Relaxed structures: Li2BaSiTe4

One point defect at a time was put into Li2BaSiTe4: Si-on-Li antisite; Li-on-Si antisite. The perfect cell has 32 atoms. Its lattice was held, and the atoms relaxed.

Li2BaSiTe4 (I-42m), relaxed in r2SCAN:
{"group": "I-42m", "cell": {"a": 7.564, "c": 8.921}, "sites": [["Ba", "2a", 0, 0, 0], ["Li", "4d", 0, 0.5, 0.25], ["Si", "2b", 0, 0, 0.5], ["Te", "8i", 0.193, 0.193, 0.6615]]}

Li2BaSiTe4 (I-42m), relaxed in PBEsol:
{"group": "I-42m", "cell": {"a": 7.489, "c": 8.654}, "sites": [["Ba", "2a", 0, 0, 0], ["Li", "4d", 0, 0.5, 0.25], ["Si", "2b", 0, 0, 0.5], ["Te", "8i", 0.1954, 0.1954, 0.665]]}

Li2BaSiTe4 (I-42m), relaxed in r2SCAN+D4:
{"group": "I-42m", "cell": {"a": 7.535, "c": 8.849}, "sites": [["Ba", "2a", 0, 0, 0], ["Li", "4d", 0, 0.5, 0.25], ["Si", "2b", 0, 0, 0.5], ["Te", "8i", 0.1938, 0.1938, 0.662]]}

A neutral Si-on-Li antisite in Li2BaSiTe4 (I-42m), 32-atom cell, relaxed in r2SCAN:
32
Lattice="7.5638 -7.5638 0 -7.5638 -7.5638 0 0 7.5638 -8.9209" pbc="T T T"
Si -3.748 3.78 -8.912
Si 3.748 3.784 -8.912
Te -5.259 -2.292 -7.467
Te -2.304 2.292 -7.467
Te -2.449 -5.297 -7.399
Te 2.449 -2.267 -7.399
Si 0 -3.782 -7.116
Li -3.782 0 -6.795
Li 0 3.782 -6.679
Li 3.782 0 -6.489
Te 1.414 -6.042 -5.978
Te -1.414 -1.522 -5.978
Te 6.099 -1.447 -5.909
Te 1.465 1.447 -5.909
Si -0.035 -7.523 -4.474
Si 0.035 -0.041 -4.474
Ba -3.797 -3.769 -4.442
Ba 3.797 -3.795 -4.442
Te 1.469 -8.978 -3.058
Te 6.095 -6.15 -3.058
Te -1.496 -6.093 -3.003
Te 1.496 -1.471 -3.003
Li 0 -3.782 -2.272
Li 0 -11.346 -2.155
Li -3.782 -7.564 -2.187
Li 3.782 -7.564 -2.206
Te 2.311 -5.248 -1.459
Te -2.311 -2.316 -1.459
Te -2.313 -9.901 -1.419
Te -5.25 -5.227 -1.419
Ba 0.024 -7.58 -0.021
Ba 7.539 -7.548 -0.021

A neutral Si-on-Li antisite in Li2BaSiTe4 (I-42m), 32-atom cell, relaxed in PBEsol:
32
Lattice="7.4892 -7.4892 0 -7.4892 -7.4892 0 0 7.4892 -8.6545" pbc="T T T"
Si -3.78 -3.732 -8.625
Si -3.709 3.732 -8.625
Si 0 -3.745 -7.213
Te -5.227 -2.233 -7.178
Te -2.262 2.233 -7.178
Te -2.395 -5.265 -7.14
Te 2.395 -2.225 -7.14
Li -3.745 0 -6.498
Li 0 3.744 -6.482
Li 3.745 0 -6.196
Te 1.312 -5.808 -5.84
Te -1.312 -1.681 -5.84
Te 6.022 -1.456 -5.788
Te 1.467 1.456 -5.788
Si -0.08 -7.403 -4.358
Si 0.08 -0.087 -4.358
Ba 3.788 -3.761 -4.295
Ba -3.788 -3.729 -4.295
Te 1.474 -8.852 -2.974
Te 6.015 -6.126 -2.974
Te -1.547 -6.008 -2.857
Te 1.547 -1.482 -2.857
Li 0 -11.234 -2.169
Li 0 -3.745 -2.238
Li 3.745 -7.489 -2.075
Li -3.745 -7.489 -2.022
Te -2.236 -9.799 -1.379
Te -5.253 -5.18 -1.379
Te 2.275 -5.201 -1.446
Te -2.275 -2.288 -1.446
Ba 0.026 -7.476 -0.03
Ba -0.026 -0.014 -0.03

A neutral Si-on-Li antisite in Li2BaSiTe4 (I-42m), 32-atom cell, relaxed in r2SCAN+D4:
32
Lattice="7.5347 -7.5347 0 -7.5347 -7.5347 0 0 7.5347 -8.8491" pbc="T T T"
Si -3.732 3.766 -8.84
Si 3.732 3.768 -8.84
Te -5.245 -2.276 -7.4
Te -2.29 2.276 -7.4
Te -2.437 -5.288 -7.336
Te 2.437 -2.247 -7.336
Si 0 -3.768 -7.096
Li -3.767 0 -6.732
Li 0 3.767 -6.624
Li 3.767 0 -6.413
Te 1.409 -6.002 -5.933
Te -1.409 -1.533 -5.933
Te 6.072 -1.449 -5.867
Te 1.463 1.448 -5.867
Si -0.037 -7.491 -4.439
Ba -3.786 -3.753 -4.406
Ba 3.786 -3.782 -4.406
Si 0.037 -0.045 -4.439
Te 1.469 -8.946 -3.031
Te -1.5 -6.064 -2.974
Te 6.066 -6.124 -3.031
Te 1.5 -1.471 -2.974
Li 0 -3.768 -2.262
Li -3.767 -7.535 -2.16
Li 3.767 -7.535 -2.182
Li 0 -11.302 -2.135
Te 2.294 -5.233 -1.454
Te -2.294 -2.302 -1.454
Te -2.298 -9.859 -1.411
Te -5.237 -5.211 -1.411
Ba 0.024 -7.548 -0.022
Ba 7.51 -7.522 -0.022

A neutral Li-on-Si antisite in Li2BaSiTe4 (I-42m), 32-atom cell, spin-polarized, relaxed in r2SCAN:
{"group": "I-4m2", "cell": {"a": 10.697, "c": 17.842}, "sites": [["Ba", "4e", 0, 0, 0.2555], ["Ba", "4f", 0, 0.5, 0.0012], ["Li", "2b", 0, 0, 0.5], ["Li", "16j", 0.2479, 0.2492, 0.6232], ["Si", "2a", 0, 0, 0], ["Si", "2c", 0, 0.5, 0.25], ["Si", "2d", 0, 0.5, 0.75], ["Te", "8i", 0, 0.1917, 0.9183], ["Te", "8i", 0, 0.2075, 0.4136], ["Te", "8i", 0, 0.3055, 0.1708], ["Te", "8i", 0, 0.3082, 0.6684]]}

A neutral Li-on-Si antisite in Li2BaSiTe4 (I-42m), 32-atom cell, spin-polarized, relaxed in PBEsol (doubtful):
{"group": "I-4m2", "cell": {"a": 10.591, "c": 17.309}, "sites": [["Ba", "4e", 0, 0, 0.2575], ["Ba", "4f", 0, 0.5, 0.0021], ["Li", "2b", 0, 0, 0.5], ["Li", "16j", 0.248, 0.2484, 0.3776], ["Si", "2a", 0, 0, 0], ["Si", "2c", 0, 0.5, 0.25], ["Si", "2d", 0, 0.5, 0.75], ["Te", "8i", 0, 0.1936, 0.9161], ["Te", "8i", 0, 0.2097, 0.415], ["Te", "8i", 0, 0.3014, 0.1704], ["Te", "8i", 0, 0.3064, 0.666]]}

A neutral Li-on-Si antisite in Li2BaSiTe4 (I-42m), 32-atom cell, spin-polarized, relaxed in r2SCAN+D4:
{"group": "I-4m2", "cell": {"a": 10.656, "c": 17.698}, "sites": [["Ba", "4e", 0, 0, 0.2555], ["Ba", "4f", 0, 0.5, 0.0013], ["Li", "2b", 0, 0, 0.5], ["Li", "16j", 0.248, 0.2491, 0.623], ["Si", "2a", 0, 0, 0], ["Si", "2c", 0, 0.5, 0.25], ["Si", "2d", 0, 0.5, 0.75], ["Te", "8i", 0, 0.1925, 0.918], ["Te", "8i", 0, 0.2076, 0.4138], ["Te", "8i", 0, 0.3047, 0.1705], ["Te", "8i", 0, 0.3074, 0.6681]]}
